Relaxed point defects in HfB4Ta16C15 (P-3m1)

Each is one defect in a periodic cell, named by the atoms that it adds and removes. Nearby atoms may have rearranged, and its site needn't be the most stable one. Unless it was free, the lattice is the bulk crystal's, which may come from another functional.

One interstitial H atom (B16C60HHf4Ta64), relaxed in r2SCAN with the lattice free:
145
Lattice="3.1436 5.4449 0 3.1436 -5.4449 0 0 0 -45.6531" pbc="T T T"
Hf 1.573 -2.723 -45.645
Hf 3.147 -0.002 -45.63
Hf 1.573 2.724 -45.63
Hf 3.143 5.443 -45.63
B 3.144 -3.63 -43.906
B 3.143 -1.817 -43.921
B 1.573 -0.909 -43.906
B 4.717 -0.908 -43.902
B 1.573 0.907 -43.915
B 4.717 0.908 -43.921
B 3.145 1.814 -43.906
B 3.146 3.628 -43.921
Ta 1.573 -2.723 -42.253
Ta 3.146 -0.001 -42.253
Ta 1.573 2.723 -42.253
Ta 3.143 5.443 -42.253
C 3.145 -1.816 -40.935
C 1.573 0.907 -40.937
C 4.717 0.907 -40.935
C 3.145 3.629 -40.935
Ta 3.145 -3.631 -39.61
Ta 1.573 -0.907 -39.61
Ta 4.717 -0.908 -39.613
Ta 3.144 1.814 -39.61
C 1.573 -2.723 -38.359
C 0.001 -0.001 -38.359
C 3.145 -0.001 -38.359
C 1.573 2.722 -38.359
Ta 3.146 -1.815 -37.07
Ta 1.573 0.907 -37.069
Ta 4.717 0.906 -37.07
Ta 3.144 3.63 -37.07
C 3.145 -3.631 -35.76
C 1.573 -0.908 -35.76
C 4.717 -0.908 -35.759
C 3.145 1.814 -35.76
Ta 1.573 -2.723 -34.455
Ta 0 -0.001 -34.455
Ta 3.145 -0.001 -34.455
Ta 1.573 2.723 -34.455
C 3.144 -1.816 -33.179
C 1.573 0.907 -33.18
C 4.717 0.907 -33.179
C 3.145 3.629 -33.179
Ta 3.145 -3.631 -31.901
Ta 1.573 -0.908 -31.901
Ta 4.717 -0.908 -31.901
Ta 3.145 1.814 -31.901
C 1.573 -2.723 -30.592
C 0.001 -0.001 -30.592
C 3.145 -0.001 -30.592
C 1.573 2.722 -30.592
Ta 3.145 -1.816 -29.286
Ta 1.573 0.907 -29.284
Ta 4.717 0.907 -29.286
Ta 3.145 3.629 -29.286
C 3.145 -3.631 -28.008
C 1.573 -0.908 -28.008
C 4.717 -0.908 -28.008
C 3.145 1.814 -28.008
Ta 1.573 -2.723 -26.729
Ta 0.001 -0.001 -26.727
Ta 3.145 -0.001 -26.727
Ta 1.573 2.722 -26.727
C 3.145 -1.816 -25.421
C 1.573 0.907 -25.422
C 4.717 0.907 -25.421
C 3.145 3.629 -25.421
Ta 3.144 -3.63 -24.121
Ta 1.573 -0.909 -24.121
Ta 4.717 -0.908 -24.119
Ta 3.145 1.814 -24.121
C 1.573 -2.723 -22.837
C 0.001 -0.001 -22.837
C 3.145 -0.001 -22.837
C 1.573 2.722 -22.837
Ta 3.145 -1.816 -21.553
Ta 1.573 0.907 -21.557
Ta 4.717 0.907 -21.553
Ta 3.145 3.629 -21.553
C 3.145 -3.631 -20.252
C 1.573 -0.908 -20.252
C 4.717 -0.908 -20.252
C 3.145 1.814 -20.252
Ta 1.573 -2.723 -18.943
Ta 0.002 0 -18.948
Ta 3.144 0 -18.948
Ta 1.573 2.721 -18.948
C 3.145 -1.816 -17.666
C 1.573 0.907 -17.667
C 4.717 0.907 -17.666
C 3.145 3.629 -17.666
Ta 3.146 -3.631 -16.388
Ta 1.573 -0.907 -16.388
Ta 4.717 -0.908 -16.392
Ta 3.143 1.814 -16.388
C 1.573 -2.723 -15.081
C 0.001 -0.001 -15.081
C 3.145 -0.001 -15.081
C 1.573 2.722 -15.081
Ta 3.145 -1.816 -13.774
Ta 1.573 0.907 -13.771
Ta 4.717 0.907 -13.774
Ta 3.145 3.629 -13.774
C 3.144 -3.63 -12.497
C 1.573 -0.909 -12.497
C 4.717 -0.908 -12.495
C 3.145 1.815 -12.497
Ta 1.573 -2.723 -11.221
Ta 0.003 0.001 -11.219
Ta 3.143 0.001 -11.219
Ta 1.573 2.719 -11.219
C 3.145 -1.816 -9.913
C 1.573 0.907 -9.915
C 4.717 0.907 -9.913
C 3.145 3.629 -9.913
Ta 3.149 -3.633 -8.605
Ta 1.573 -0.903 -8.605
Ta 4.717 -0.908 -8.599
Ta 3.14 1.812 -8.605
C 1.573 -2.723 -7.318
C 3.147 -0.002 -7.318
C 1.573 2.725 -7.318
C 3.142 5.443 -7.318
Ta 3.144 -1.816 -6.064
Ta 1.573 0.907 -6.091
Ta 4.717 0.907 -6.064
Ta 3.145 3.629 -6.064
C 3.131 -3.623 -4.746
C 1.573 -0.924 -4.746
C 4.717 -0.908 -4.703
C 3.159 1.822 -4.746
Ta 1.573 -2.723 -3.413
Ta 4.717 -2.713 -3.407
Ta 3.154 -0.006 -3.407
Ta 6.279 -0.006 -3.407
H 1.573 0.907 -3.404
B 3.147 -3.632 -1.712
B 3.145 -1.815 -1.724
B 1.573 -0.906 -1.712
B 4.717 -0.908 -1.702
B 4.717 0.906 -1.724
B 3.143 1.813 -1.712
B 3.144 3.63 -1.724
B 1.573 0.907 -1.588
